Relaxed structures from a DFT study of these cases:
- a Si dangling bond (backed by three C) with added F near the interface of SiO2 on 4H-SiC(11-20)
- a Si dangling bond (backed by three C) near the interface of SiO2 on 4H-SiC(11-20)

They can include metastable forms and reference structures, such as a clean host or a free molecule. Learned potentials proposed many of the starting structures, and made any amorphous part.

A periodic cell (C80FH3O57Si106), relaxed in r2SCAN:
247
Lattice="10.6618 0 0 0 10.0772 0 0.455 0.5969 26.1351" pbc="T T T"
C 8.103 2.12 0.519
Si 2.803 0.162 0.618
C 2.821 2.083 0.585
C 6.418 9.525 0.61
Si 8.119 0.217 0.708
Si 4.57 5.193 0.715
C 4.551 7.083 0.656
C 10.049 7.227 0.737
Si 6.342 7.63 0.657
Si 1.018 2.639 0.766
Si 6.329 2.73 0.765
C 0.932 4.536 0.774
C 6.336 4.602 0.811
Si 9.92 5.358 0.78
C 1.085 9.519 0.753
Si 1.174 7.675 0.884
Si 9.02 2.735 2.133
Si 0.125 0.177 2.221
Si 5.447 0.156 2.158
Si 3.696 2.674 2.183
C 3.684 4.558 2.236
C 7.269 7.114 2.217
Si 3.718 7.718 2.247
Si 9.046 7.777 2.23
C 3.674 9.622 2.193
C 9.013 9.664 2.225
C 5.461 2.044 2.254
C 0.119 2.061 2.259
C 9.027 4.626 2.264
Si 1.911 5.168 2.284
Si 7.248 5.23 2.303
C 1.982 7.038 2.368
Si 2.801 0.172 3.746
C 2.794 2.065 3.739
C 8.133 2.094 3.718
C 6.357 9.621 3.722
Si 8.128 0.201 3.756
Si 1.012 2.685 3.792
Si 6.351 2.688 3.78
C 1.017 4.567 3.815
C 6.349 4.578 3.809
Si 4.577 5.205 3.779
Si 9.91 5.218 3.803
C 4.611 7.105 3.773
C 9.915 7.12 3.78
Si 1.036 7.724 3.821
Si 6.379 7.738 3.761
C 1.027 9.615 3.762
Si 0.134 0.173 5.308
Si 5.465 0.172 5.283
C 0.129 2.064 5.325
C 5.464 2.065 5.313
Si 3.685 2.688 5.292
Si 9.017 2.698 5.29
C 3.688 4.578 5.316
C 9.019 4.586 5.329
Si 1.913 5.208 5.337
Si 7.243 5.213 5.333
C 1.922 7.104 5.346
C 7.253 7.11 5.308
Si 3.7 7.729 5.307
Si 9.024 7.739 5.314
C 3.689 9.618 5.292
C 9.014 9.63 5.298
Si 2.8 0.172 6.838
Si 8.129 0.178 6.84
C 2.797 2.067 6.835
C 8.128 2.072 6.836
C 4.585 7.105 6.842
Si 6.36 7.732 6.842
C 6.352 9.621 6.831
Si 1.019 2.691 6.863
Si 6.35 2.691 6.854
C 1.024 4.579 6.871
C 6.354 4.581 6.865
Si 4.58 5.21 6.854
Si 9.911 5.215 6.86
C 9.915 7.111 6.852
Si 1.03 7.732 6.869
C 1.022 9.621 6.85
C 5.461 2.068 8.394
C 10.79 2.07 8.408
Si 3.683 2.689 8.379
Si 9.015 2.695 8.385
C 3.691 4.578 8.392
C 9.023 4.583 8.393
Si 1.916 5.211 8.406
Si 7.247 5.213 8.396
C 1.92 7.107 8.401
C 7.251 7.108 8.38
Si 3.696 7.729 8.378
Si 9.026 7.734 8.388
C 3.686 9.618 8.38
C 9.015 9.623 8.381
Si 5.462 10.25 8.378
Si 10.793 10.253 8.393
C 2.789 2.062 9.911
C 8.122 2.07 9.925
Si 6.346 2.691 9.938
C 1.031 4.581 9.947
C 6.362 4.58 9.937
Si 4.585 5.208 9.929
Si 9.918 5.214 9.925
C 4.592 7.102 9.904
C 9.923 7.109 9.922
Si 1.033 7.734 9.935
Si 6.367 7.732 9.916
C 1.014 9.625 9.936
C 6.347 9.622 9.921
Si 2.793 10.245 9.923
Si 8.125 10.252 9.921
Si 1.015 2.694 9.955
Si 3.669 2.684 11.442
C 7.281 7.109 11.445
Si 3.705 7.717 11.435
C 5.444 2.07 11.482
C 10.778 2.084 11.52
Si 9.007 2.695 11.464
C 3.698 4.566 11.467
C 9.037 4.584 11.458
Si 1.93 5.214 11.484
Si 7.26 5.212 11.467
C 1.93 7.108 11.465
Si 9.052 7.74 11.462
C 3.679 9.608 11.465
C 9.009 9.626 11.459
Si 5.444 10.255 11.461
Si 10.785 10.262 11.482
C 2.739 2.039 12.937
C 4.651 7.04 12.906
C 8.085 2.051 12.991
Si 6.337 2.692 13.034
C 6.381 4.575 13.023
Si 4.603 5.167 13.008
Si 9.951 5.236 12.976
C 9.955 7.119 13.007
Si 1.075 7.747 13.019
Si 6.386 7.743 12.958
C 1 9.625 13.02
C 6.307 9.634 12.994
Si 2.767 10.233 13.007
Si 8.087 10.231 12.993
Si 1.013 2.729 13.081
C 1.082 4.624 13.057
Si 3.6 2.624 14.415
Si 8.962 2.737 14.445
Si 3.859 7.679 14.41
C 9.037 4.616 14.481
Si 7.29 5.306 14.502
C 2.075 7.203 14.538
C 7.264 7.165 14.504
Si 9.023 7.707 14.534
C 3.724 9.518 14.496
C 8.99 9.562 14.477
Si 10.699 10.223 14.527
C 5.363 2.045 14.564
C 10.701 2.042 14.602
C 3.731 4.501 14.598
Si 1.988 5.325 14.61
Si 5.45 10.222 14.589
H 8.495 9.938 15.38
F 2.837 2.095 15.706
O 4.765 7.253 15.74
O 0.956 5.052 15.838
O 3.08 9.441 15.829
O 6.201 9.466 15.844
O 5.488 2.702 15.875
O 6.443 5.017 15.87
Si 10.011 5.315 15.924
O 9.703 6.927 15.858
O 0.572 9.468 15.873
O 0.281 2.442 16.01
O 8.403 2.355 15.957
Si 4.999 4.29 16.003
Si 6.299 7.817 15.98
Si 1.785 8.398 15.972
Si 9.628 2.814 16.951
O 9.57 4.436 17.227
O 4.368 4.617 17.439
O 6.945 7.48 17.434
O 1.65 7.59 17.354
O 9.607 2.071 18.349
Si 7.169 8.115 18.923
Si 4.558 4.273 18.998
Si 1.732 7.782 18.953
O 8.612 8.867 18.977
O 5.861 9.049 19.149
O 3.312 8.025 19.213
O 3.997 2.809 19.294
O 6.126 4.304 19.369
O 0.636 8.911 19.356
O 3.712 10.424 19.617
O 1.402 6.463 19.843
Si 9.296 2.105 19.93
O 3.757 5.319 19.907
Si 4.408 9.016 19.853
Si 9.84 9.202 20.004
Si 3.296 1.735 20.244
O 1.704 1.981 20.247
O 7.748 2.425 20.214
O 7.201 7.073 20.152
O 9.698 0.656 20.468
O 10.165 3.204 20.731
Si 6.866 3.688 20.673
Si 2.469 5.696 20.802
Si 0.988 2.97 21.306
O 7.74 4.856 21.345
O 1.752 4.389 21.404
O 9.729 8.392 21.389
O 4.596 8.641 21.414
Si 7.179 6.343 21.597
O 3.712 1.769 21.804
O 5.781 3.263 21.77
O 3.018 6.605 22.031
O 5.659 6.353 22.17
Si 4.411 7.363 22.387
Si 4.99 2.201 22.672
O 8.113 6.996 22.743
O 1.007 2.293 22.788
Si 8.992 8.349 22.819
O 5.905 0.923 22.977
O 7.997 9.578 23.128
Si 7.195 0.662 23.916
O 8.08 2.027 23.925
O 4.415 7.893 23.91
O 10.042 3.776 24.047
O 10.137 8.277 23.967
O 4.525 2.878 24.051
Si 0.858 3.131 24.162
O 2.224 4.02 24.339
O 7.591 4.562 24.433
Si 8.644 3.305 24.743
Si 3.636 3.665 25.125
Si 3.964 8.353 25.378
Si 10.305 8.981 25.404
O 6.477 10.473 25.375
O 4.32 5.093 25.528
Si 7.767 5.797 25.501
O 7.448 7.422 25.462
O 0.971 9.957 25.525
O 3.873 9.993 25.48
O 9.152 10.117 25.523
O 0.759 2.452 25.635
H 6.016 2.888 25.736
O 9.377 5.655 25.677
O 2.475 7.745 25.702
H 1.914 5.529 26.039

A periodic cell (C80FH3O57Si106, charge +1, net moment 1 μB), relaxed in r2SCAN:
247
Lattice="10.6618 0 0 0 10.0772 0 0.455 0.5969 26.1351" pbc="T T T"
C 8.1 2.122 0.518
Si 2.802 0.167 0.615
C 2.819 2.087 0.584
C 6.414 9.527 0.608
Si 8.117 0.221 0.706
Si 4.567 5.196 0.711
C 4.547 7.086 0.656
C 10.046 7.229 0.738
Si 6.339 7.631 0.654
Si 1.015 2.642 0.762
Si 6.326 2.733 0.761
C 0.928 4.539 0.774
C 6.332 4.604 0.809
Si 9.916 5.361 0.776
C 1.082 9.522 0.751
Si 1.17 7.675 0.884
Si 9.017 2.737 2.129
Si 0.121 0.18 2.221
Si 5.445 0.159 2.155
Si 3.693 2.677 2.179
C 3.681 4.561 2.236
C 7.266 7.116 2.217
Si 3.716 7.721 2.244
Si 9.042 7.779 2.228
C 3.671 9.625 2.192
C 9.01 9.667 2.226
C 5.458 2.047 2.254
C 0.116 2.064 2.259
C 9.023 4.628 2.264
Si 1.907 5.171 2.281
Si 7.244 5.232 2.299
C 1.98 7.041 2.37
Si 2.8 0.175 3.744
C 2.792 2.067 3.739
C 8.131 2.096 3.718
C 6.354 9.624 3.722
Si 8.125 0.203 3.754
Si 1.01 2.688 3.789
Si 6.348 2.69 3.776
C 1.014 4.569 3.816
C 6.346 4.58 3.81
Si 4.574 5.208 3.775
Si 9.907 5.221 3.799
C 4.608 7.107 3.773
C 9.912 7.122 3.781
Si 1.034 7.727 3.82
Si 6.376 7.739 3.759
C 1.025 9.617 3.762
Si 0.132 0.176 5.306
Si 5.463 0.174 5.281
C 0.127 2.066 5.326
C 5.462 2.067 5.314
Si 3.683 2.691 5.288
Si 9.015 2.701 5.286
C 3.686 4.58 5.317
C 9.017 4.587 5.33
Si 1.911 5.211 5.333
Si 7.24 5.216 5.328
C 1.921 7.106 5.348
C 7.251 7.112 5.308
Si 3.698 7.731 5.305
Si 9.022 7.741 5.312
C 3.687 9.62 5.293
C 9.012 9.632 5.299
Si 2.799 0.174 6.835
Si 8.127 0.179 6.838
C 2.795 2.068 6.836
C 8.125 2.073 6.838
Si 6.349 2.694 6.849
Si 4.578 5.213 6.849
C 4.585 7.107 6.844
Si 6.359 7.734 6.84
C 6.351 9.622 6.832
Si 1.018 2.694 6.859
C 1.022 4.581 6.873
C 6.353 4.582 6.866
Si 9.91 5.217 6.856
C 9.914 7.113 6.853
Si 1.029 7.734 6.867
C 1.021 9.622 6.851
C 5.458 2.068 8.395
C 10.788 2.071 8.409
Si 3.68 2.692 8.373
Si 9.014 2.697 8.38
C 3.69 4.58 8.393
C 9.022 4.584 8.394
Si 1.916 5.215 8.401
Si 7.247 5.216 8.39
C 1.92 7.11 8.402
C 7.251 7.11 8.382
Si 3.696 7.731 8.376
Si 9.026 7.736 8.386
C 3.686 9.619 8.382
C 9.015 9.624 8.383
Si 5.461 10.25 8.376
Si 10.792 10.255 8.39
C 2.786 2.063 9.91
C 8.121 2.07 9.927
Si 1.012 2.698 9.949
Si 6.348 2.695 9.928
C 1.031 4.583 9.948
C 6.361 4.581 9.937
Si 4.585 5.212 9.924
Si 9.919 5.217 9.921
C 4.593 7.104 9.906
C 9.924 7.11 9.924
Si 1.034 7.735 9.933
Si 6.368 7.732 9.914
C 1.015 9.628 9.937
C 6.349 9.622 9.923
Si 2.792 10.247 9.921
Si 8.126 10.252 9.919
Si 3.665 2.689 11.431
C 7.284 7.108 11.447
Si 3.706 7.719 11.434
C 5.441 2.068 11.482
C 10.776 2.086 11.524
Si 9.005 2.7 11.459
C 3.698 4.569 11.467
C 9.038 4.584 11.461
Si 1.93 5.218 11.48
Si 7.264 5.214 11.46
C 1.932 7.111 11.467
Si 9.056 7.74 11.462
C 3.68 9.61 11.469
C 9.011 9.627 11.46
Si 5.446 10.251 11.458
Si 10.787 10.263 11.48
C 2.74 2.041 12.935
C 4.654 7.045 12.911
C 8.078 2.047 13.002
Si 6.338 2.699 13.003
C 6.38 4.571 13.024
Si 4.605 5.172 13.001
Si 9.954 5.239 12.977
C 9.958 7.121 13.01
Si 6.394 7.736 12.961
Si 1.078 7.751 13.018
C 1.003 9.629 13.021
C 6.313 9.629 12.995
Si 2.769 10.236 13.004
Si 8.095 10.227 12.996
Si 1.007 2.736 13.078
C 1.085 4.628 13.058
Si 3.58 2.644 14.408
Si 3.873 7.673 14.421
Si 8.964 2.74 14.452
C 9.043 4.617 14.483
Si 7.3 5.3 14.502
C 2.085 7.216 14.541
C 7.267 7.158 14.511
Si 9.029 7.705 14.54
C 3.722 9.533 14.511
C 8.993 9.561 14.481
Si 10.704 10.225 14.529
C 5.364 2.033 14.598
C 10.705 2.043 14.603
C 3.735 4.506 14.596
Si 1.987 5.333 14.608
Si 5.484 10.201 14.593
H 8.504 9.94 15.387
F 2.854 2.109 15.714
O 4.773 7.246 15.75
O 0.964 5.061 15.838
O 3.09 9.452 15.824
O 5.505 2.689 15.851
O 6.45 4.982 15.865
Si 10.016 5.316 15.932
O 9.712 6.929 15.86
O 0.583 9.48 15.876
O 6.213 9.452 15.854
O 0.283 2.449 16.003
O 8.408 2.355 15.961
Si 4.987 4.307 16.006
Si 6.312 7.803 15.998
Si 1.788 8.405 15.985
Si 9.633 2.813 16.961
O 9.575 4.436 17.229
O 4.36 4.595 17.439
O 6.957 7.457 17.441
O 1.66 7.592 17.357
O 9.617 2.062 18.35
Si 7.175 8.101 18.936
Si 4.554 4.268 19.012
Si 1.733 7.781 18.964
O 8.615 8.855 18.975
O 5.863 9.032 19.138
O 3.311 8.032 19.212
O 3.973 2.814 19.299
O 6.125 4.292 19.36
O 0.633 8.908 19.354
O 3.736 10.428 19.614
O 1.404 6.458 19.843
Si 9.299 2.099 19.935
O 3.764 5.334 19.901
Si 4.415 9.012 19.857
Si 9.839 9.194 20.009
O 7.749 2.421 20.202
O 7.203 7.062 20.162
Si 3.292 1.725 20.251
O 1.697 1.955 20.252
O 9.693 0.647 20.471
O 10.168 3.199 20.73
Si 6.865 3.679 20.67
Si 2.473 5.691 20.804
Si 0.99 2.958 21.305
O 7.737 4.845 21.347
O 1.767 4.372 21.389
O 9.726 8.382 21.39
O 4.604 8.632 21.413
Si 7.178 6.332 21.609
O 3.703 1.762 21.811
O 5.772 3.251 21.756
O 3.018 6.601 22.032
O 5.659 6.343 22.178
Si 4.412 7.356 22.39
Si 4.986 2.196 22.672
O 1.005 2.29 22.791
O 8.115 6.987 22.752
Si 8.99 8.342 22.822
O 5.902 0.919 22.977
O 7.994 9.572 23.13
Si 7.193 0.659 23.913
O 8.077 2.024 23.924
O 4.413 7.892 23.911
O 4.528 2.885 24.047
O 10.039 3.778 24.046
O 10.138 8.276 23.968
Si 0.854 3.131 24.161
O 2.219 4.021 24.339
O 7.586 4.562 24.432
Si 8.641 3.305 24.737
Si 3.633 3.669 25.119
Si 3.961 8.356 25.376
Si 10.302 8.981 25.403
O 6.475 10.473 25.376
O 4.314 5.098 25.528
Si 7.764 5.799 25.496
O 7.446 7.424 25.462
O 0.969 9.96 25.53
O 3.87 9.995 25.479
O 9.152 10.119 25.524
O 0.754 2.454 25.636
H 6.01 2.883 25.736
O 9.373 5.657 25.676
O 2.471 7.748 25.703
H 1.91 5.532 26.038

A periodic cell (C80FH3O57Si106, charge +2), relaxed in r2SCAN:
247
Lattice="10.6618 0 0 0 10.0772 0 0.455 0.5969 26.1351" pbc="T T T"
C 8.093 2.126 0.517
Si 2.8 0.178 0.608
C 2.813 2.094 0.58
Si 6.333 7.631 0.649
C 6.407 9.532 0.598
Si 8.116 0.23 0.704
Si 4.559 5.201 0.703
C 4.54 7.091 0.654
C 10.04 7.232 0.738
C 1.074 9.529 0.744
Si 1.008 2.645 0.752
Si 6.319 2.737 0.753
C 0.921 4.543 0.772
C 6.324 4.609 0.804
Si 9.907 5.362 0.771
Si 1.163 7.671 0.884
Si 9.009 2.739 2.125
Si 0.115 0.183 2.227
Si 5.443 0.165 2.152
Si 3.686 2.682 2.173
C 3.674 4.565 2.235
C 7.261 7.119 2.215
Si 3.715 7.724 2.24
Si 9.037 7.78 2.229
C 3.665 9.628 2.188
C 9.005 9.669 2.227
C 0.111 2.065 2.256
C 5.452 2.051 2.252
C 9.017 4.63 2.262
Si 1.899 5.173 2.276
Si 7.236 5.234 2.292
C 1.976 7.046 2.37
Si 2.8 0.179 3.746
C 2.788 2.07 3.739
C 8.126 2.097 3.718
C 6.35 9.625 3.718
Si 8.121 0.206 3.757
Si 1.007 2.69 3.785
Si 6.343 2.693 3.773
C 1.009 4.571 3.815
C 6.341 4.582 3.808
Si 4.568 5.211 3.771
Si 9.901 5.222 3.796
C 4.604 7.109 3.771
C 9.91 7.123 3.779
Si 1.032 7.728 3.823
Si 6.373 7.74 3.759
C 1.024 9.618 3.76
Si 0.131 0.178 5.31
Si 5.461 0.175 5.284
C 0.124 2.066 5.325
C 5.459 2.067 5.314
Si 3.681 2.693 5.287
Si 9.013 2.703 5.285
C 3.684 4.581 5.317
C 9.014 4.587 5.33
Si 1.909 5.213 5.332
Si 7.237 5.218 5.326
C 1.92 7.106 5.348
C 7.25 7.112 5.306
Si 3.698 7.732 5.307
Si 9.021 7.741 5.315
C 3.687 9.62 5.292
C 9.011 9.632 5.297
Si 2.799 0.174 6.839
Si 8.127 0.18 6.843
C 2.795 2.068 6.836
C 8.125 2.072 6.838
Si 6.349 2.696 6.848
Si 4.577 5.214 6.849
C 4.585 7.107 6.843
Si 6.36 7.734 6.843
C 6.353 9.621 6.831
Si 1.018 2.695 6.858
C 1.022 4.581 6.873
C 6.352 4.582 6.866
Si 9.91 5.219 6.855
C 9.914 7.113 6.852
Si 1.03 7.734 6.87
C 1.022 9.622 6.85
C 5.459 2.066 8.395
C 10.789 2.07 8.409
Si 3.683 2.693 8.372
Si 9.017 2.699 8.379
C 3.692 4.579 8.393
C 9.023 4.583 8.394
Si 1.918 5.215 8.401
Si 7.249 5.217 8.39
C 1.922 7.109 8.402
C 7.253 7.109 8.381
Si 3.698 7.73 8.379
Si 9.028 7.735 8.389
C 3.688 9.618 8.382
C 9.018 9.623 8.382
Si 5.463 10.25 8.38
Si 10.793 10.255 8.394
C 2.789 2.062 9.91
C 8.124 2.068 9.927
Si 1.016 2.699 9.948
Si 6.351 2.696 9.927
C 1.034 4.582 9.948
C 6.364 4.58 9.937
Si 4.589 5.212 9.925
Si 9.922 5.217 9.921
C 4.596 7.103 9.907
C 9.928 7.109 9.923
Si 1.038 7.734 9.936
Si 6.372 7.731 9.917
C 1.019 9.626 9.937
C 6.352 9.621 9.922
Si 2.795 10.246 9.925
Si 8.128 10.251 9.923
Si 3.67 2.689 11.431
C 7.288 7.107 11.447
Si 3.711 7.717 11.438
C 5.446 2.066 11.482
C 10.78 2.084 11.524
Si 9.009 2.701 11.458
C 3.703 4.567 11.468
C 9.042 4.583 11.46
Si 1.935 5.217 11.481
Si 7.268 5.214 11.461
C 1.937 7.109 11.468
Si 9.06 7.738 11.464
C 3.685 9.608 11.47
C 9.015 9.626 11.46
Si 5.45 10.25 11.462
Si 10.79 10.262 11.483
C 2.745 2.038 12.937
C 4.659 7.044 12.913
C 8.085 2.044 13.002
Si 6.344 2.698 13.005
C 6.386 4.569 13.023
Si 4.611 5.169 13.006
Si 9.959 5.239 12.979
C 9.963 7.121 13.011
Si 1.084 7.748 13.021
Si 6.401 7.734 12.964
C 1.007 9.627 13.021
C 6.318 9.627 12.995
Si 2.774 10.234 13.007
Si 8.101 10.226 12.999
Si 1.013 2.736 13.076
C 1.09 4.626 13.058
Si 3.586 2.641 14.413
Si 3.881 7.667 14.428
Si 8.967 2.743 14.454
C 9.05 4.617 14.484
Si 7.306 5.299 14.505
C 2.091 7.215 14.543
C 7.273 7.157 14.514
Si 9.037 7.702 14.544
C 3.724 9.531 14.517
C 8.998 9.562 14.484
Si 10.714 10.222 14.533
C 5.37 2.029 14.601
C 10.71 2.041 14.61
C 3.742 4.503 14.597
Si 1.996 5.33 14.612
Si 5.493 10.199 14.598
H 8.511 9.942 15.391
F 2.856 2.104 15.714
O 0.971 5.055 15.838
O 4.78 7.243 15.753
O 3.097 9.45 15.825
O 5.511 2.687 15.851
O 6.456 4.979 15.864
Si 10.023 5.315 15.937
O 9.722 6.928 15.86
O 6.22 9.449 15.856
O 0.59 9.478 15.878
O 0.284 2.445 16
O 8.412 2.353 15.959
Si 4.993 4.304 16.013
Si 6.319 7.8 16.006
Si 1.793 8.402 15.994
Si 9.632 2.811 16.967
O 9.581 4.433 17.23
O 4.362 4.595 17.44
O 6.965 7.45 17.445
O 1.663 7.587 17.36
O 9.617 2.054 18.35
Si 7.178 8.099 18.941
Si 4.553 4.268 19.016
Si 1.733 7.779 18.97
O 8.616 8.854 18.975
O 5.863 9.026 19.134
O 3.311 8.03 19.214
O 3.973 2.813 19.299
O 6.125 4.294 19.361
O 0.634 8.908 19.353
O 3.739 10.427 19.614
O 1.401 6.457 19.848
Si 9.296 2.095 19.937
O 3.762 5.334 19.902
Si 4.417 9.01 19.856
Si 9.84 9.194 20.008
Si 3.289 1.724 20.247
O 1.694 1.953 20.246
O 7.747 2.418 20.2
O 7.206 7.063 20.17
O 9.691 0.645 20.475
O 10.165 3.199 20.726
Si 6.865 3.677 20.669
Si 2.471 5.689 20.806
Si 0.988 2.957 21.298
O 1.767 4.368 21.393
O 7.737 4.84 21.352
O 9.725 8.379 21.39
O 4.607 8.63 21.413
Si 7.179 6.327 21.612
O 3.695 1.764 21.809
O 5.772 3.248 21.755
O 3.018 6.597 22.036
O 5.661 6.34 22.186
Si 4.413 7.353 22.386
Si 4.978 2.197 22.665
O 0.998 2.289 22.787
O 8.116 6.981 22.76
Si 8.989 8.337 22.817
O 5.891 0.916 22.978
O 7.993 9.566 23.137
Si 7.185 0.658 23.902
O 8.072 2.021 23.925
O 4.411 7.893 23.91
O 4.524 2.884 24.047
O 10.032 3.783 24.046
O 10.137 8.276 23.968
Si 0.847 3.134 24.151
O 2.21 4.026 24.339
O 7.575 4.561 24.43
Si 8.634 3.307 24.725
Si 3.627 3.674 25.107
Si 3.954 8.36 25.367
Si 10.292 8.977 25.4
O 6.474 10.476 25.375
O 4.305 5.102 25.524
Si 7.756 5.804 25.484
O 7.44 7.429 25.46
O 0.963 9.968 25.541
O 3.862 10 25.477
O 9.156 10.125 25.529
O 0.747 2.455 25.63
H 6.005 2.881 25.731
O 9.364 5.663 25.673
O 2.463 7.757 25.702
H 1.9 5.535 26.033

A periodic cell (C80FH3O57Si106), relaxed in r2SCAN:
247
Lattice="10.6618 0 0 0 10.0772 0 0.455 0.5969 26.1351" pbc="T T T"
C 8.102 2.122 0.518
Si 2.802 0.161 0.608
C 2.82 2.087 0.58
C 4.542 7.086 0.641
C 6.414 9.528 0.616
Si 8.115 0.22 0.712
Si 4.569 5.196 0.707
C 10.041 7.234 0.74
Si 6.336 7.633 0.654
Si 1.017 2.647 0.764
Si 6.328 2.735 0.762
C 0.93 4.543 0.772
C 6.336 4.607 0.806
Si 9.917 5.365 0.776
C 1.081 9.527 0.754
Si 1.165 7.683 0.89
Si 9.017 2.745 2.132
Si 0.123 0.188 2.223
Si 5.445 0.165 2.161
Si 3.694 2.683 2.18
C 3.681 4.567 2.231
C 7.262 7.123 2.217
Si 3.714 7.727 2.239
Si 9.039 7.787 2.231
C 3.671 9.631 2.189
C 9.011 9.674 2.229
C 0.117 2.072 2.26
C 5.459 2.054 2.254
C 9.023 4.637 2.261
Si 1.908 5.179 2.282
Si 7.244 5.239 2.3
C 1.977 7.049 2.371
Si 2.798 0.186 3.746
C 2.791 2.079 3.738
C 8.13 2.108 3.719
C 6.353 9.636 3.727
Si 8.124 0.215 3.759
Si 1.009 2.7 3.792
Si 6.347 2.702 3.78
C 1.013 4.582 3.813
C 6.345 4.592 3.806
Si 4.573 5.219 3.774
Si 9.906 5.233 3.8
C 4.606 7.119 3.769
C 9.91 7.135 3.782
Si 1.031 7.74 3.822
Si 6.374 7.752 3.761
C 1.024 9.629 3.765
Si 0.131 0.193 5.312
Si 5.461 0.191 5.29
C 0.125 2.083 5.327
C 5.46 2.084 5.316
Si 3.681 2.707 5.292
Si 9.013 2.718 5.292
C 3.683 4.598 5.311
C 9.015 4.605 5.327
Si 1.909 5.227 5.334
Si 7.238 5.233 5.328
C 1.917 7.123 5.348
C 7.248 7.13 5.309
Si 3.695 7.748 5.306
Si 9.02 7.759 5.316
C 3.685 9.637 5.295
C 9.01 9.65 5.304
Si 2.797 0.196 6.845
Si 8.125 0.202 6.848
C 2.792 2.09 6.839
C 8.123 2.096 6.841
Si 4.575 5.234 6.847
C 4.581 7.13 6.842
Si 6.356 7.758 6.844
C 6.348 9.646 6.844
Si 1.014 2.714 6.866
Si 6.345 2.715 6.857
C 1.019 4.603 6.868
C 6.349 4.605 6.859
Si 9.907 5.239 6.857
C 9.91 7.136 6.855
Si 1.026 7.756 6.87
C 1.018 9.645 6.858
Si 5.459 0.203 8.397
Si 10.79 0.204 8.402
C 5.455 2.097 8.401
C 10.785 2.098 8.413
Si 3.676 2.717 8.383
Si 9.009 2.723 8.39
C 3.685 4.606 8.383
C 9.018 4.612 8.389
Si 1.911 5.239 8.4
Si 7.242 5.242 8.386
C 1.917 7.136 8.402
C 7.246 7.139 8.382
Si 3.693 7.758 8.379
Si 9.022 7.764 8.391
C 3.683 9.647 8.393
C 9.011 9.652 8.393
C 2.78 2.093 9.92
C 8.116 2.103 9.934
Si 6.339 2.723 9.946
C 1.025 4.612 9.94
C 6.356 4.614 9.919
Si 4.581 5.242 9.914
Si 9.914 5.245 9.919
C 4.59 7.137 9.905
C 9.921 7.142 9.925
Si 1.031 7.766 9.936
Si 6.364 7.774 9.918
C 1.013 9.658 9.948
Si 2.792 10.278 9.941
Si 8.124 10.285 9.938
Si 1.005 2.725 9.96
C 6.343 9.661 9.952
Si 3.665 2.715 11.448
C 3.692 4.6 11.443
C 9.03 4.619 11.449
Si 7.262 5.269 11.429
C 7.285 7.158 11.437
Si 3.704 7.758 11.436
C 5.441 2.108 11.502
C 10.765 2.12 11.532
Si 8.985 2.73 11.48
Si 1.927 5.248 11.47
C 1.93 7.143 11.464
Si 9.053 7.782 11.465
C 3.682 9.646 11.491
C 9.009 9.669 11.482
Si 5.448 10.29 11.516
Si 10.79 10.299 11.499
C 4.647 7.088 12.901
C 2.744 2.067 12.957
C 8.04 2.091 13.023
Si 6.302 2.81 13.043
C 1.078 4.659 13.038
C 6.382 4.658 12.954
Si 4.59 5.223 12.966
Si 9.956 5.267 12.957
C 9.956 7.152 13.005
Si 1.073 7.79 13.014
Si 6.393 7.753 12.968
C 1.017 9.664 13.038
Si 8.079 10.266 13.028
Si 1.008 2.76 13.085
C 6.314 9.648 13.065
Si 2.801 10.261 13.055
Si 3.554 2.723 14.432
Si 7.331 5.289 14.438
Si 3.865 7.673 14.431
Si 8.961 2.758 14.458
C 3.683 4.595 14.533
C 9.067 4.628 14.463
C 7.281 7.118 14.493
C 2.066 7.258 14.529
Si 9.021 7.723 14.538
C 8.993 9.582 14.5
Si 10.705 10.248 14.542
C 10.701 2.064 14.607
Si 1.973 5.39 14.578
C 3.774 9.539 14.577
C 5.372 2.556 14.72
Si 5.558 10.031 14.779
O 5.876 1.418 15.393
H 8.503 9.948 15.411
F 2.837 2.148 15.732
O 4.744 7.112 15.736
Si 5.066 4.17 15.763
O 6.501 4.929 15.814
O 0.966 5.085 15.816
Si 10.022 5.341 15.917
O 9.711 6.952 15.858
O 3.109 9.428 15.892
O 0.594 9.512 15.892
O 8.414 2.412 15.98
O 0.291 2.472 16.009
Si 6.312 7.558 16.029
Si 1.785 8.417 15.983
O 6.26 9.179 15.97
Si 9.649 2.852 16.96
O 9.598 4.474 17.231
O 4.507 4.168 17.272
O 1.636 7.571 17.338
O 6.946 7.181 17.484
O 9.626 2.091 18.346
Si 4.593 4.12 18.88
Si 1.71 7.722 18.942
Si 7.172 7.937 18.919
O 8.607 8.711 18.943
O 5.863 8.88 19.081
O 3.28 7.978 19.223
O 6.135 4.229 19.346
O 3.984 2.731 19.355
O 0.613 8.838 19.36
O 3.74 5.27 19.621
O 3.815 10.353 19.628
O 1.392 6.378 19.796
Si 4.438 8.91 19.834
Si 9.296 2.054 19.922
Si 9.806 9.114 19.981
O 7.752 2.373 20.221
O 7.205 6.986 20.215
Si 3.311 1.622 20.277
O 1.707 1.798 20.274
O 9.643 0.574 20.401
O 10.195 3.113 20.743
Si 6.854 3.627 20.668
Si 2.529 5.587 20.653
Si 1.029 2.869 21.282
O 1.862 4.253 21.261
O 7.74 4.77 21.375
O 9.701 8.344 21.389
O 4.655 8.528 21.388
O 5.742 3.208 21.74
Si 7.203 6.26 21.657
O 3.702 1.669 21.843
O 3.097 6.458 21.904
O 5.696 6.268 22.256
Si 4.426 7.266 22.372
Si 4.98 2.157 22.68
O 1.034 2.276 22.799
O 8.15 6.93 22.785
Si 8.991 8.31 22.831
O 5.917 0.897 22.988
O 7.987 9.533 23.143
Si 7.206 0.639 23.925
O 8.089 2.008 23.924
O 4.332 7.841 23.88
O 4.522 2.868 24.045
O 10.042 3.765 24.034
O 10.149 8.277 23.968
Si 0.862 3.13 24.157
O 2.224 4.027 24.33
O 7.593 4.551 24.435
Si 8.647 3.294 24.737
Si 3.636 3.665 25.116
Si 3.942 8.339 25.358
Si 10.302 8.985 25.405
O 6.474 10.472 25.382
O 4.322 5.092 25.52
Si 7.769 5.797 25.494
O 7.448 7.423 25.462
O 0.963 9.967 25.528
O 3.861 9.982 25.466
O 9.142 10.115 25.524
O 0.758 2.462 25.634
H 6.012 2.887 25.737
O 9.38 5.657 25.67
O 2.455 7.743 25.707
H 1.911 5.536 26.036
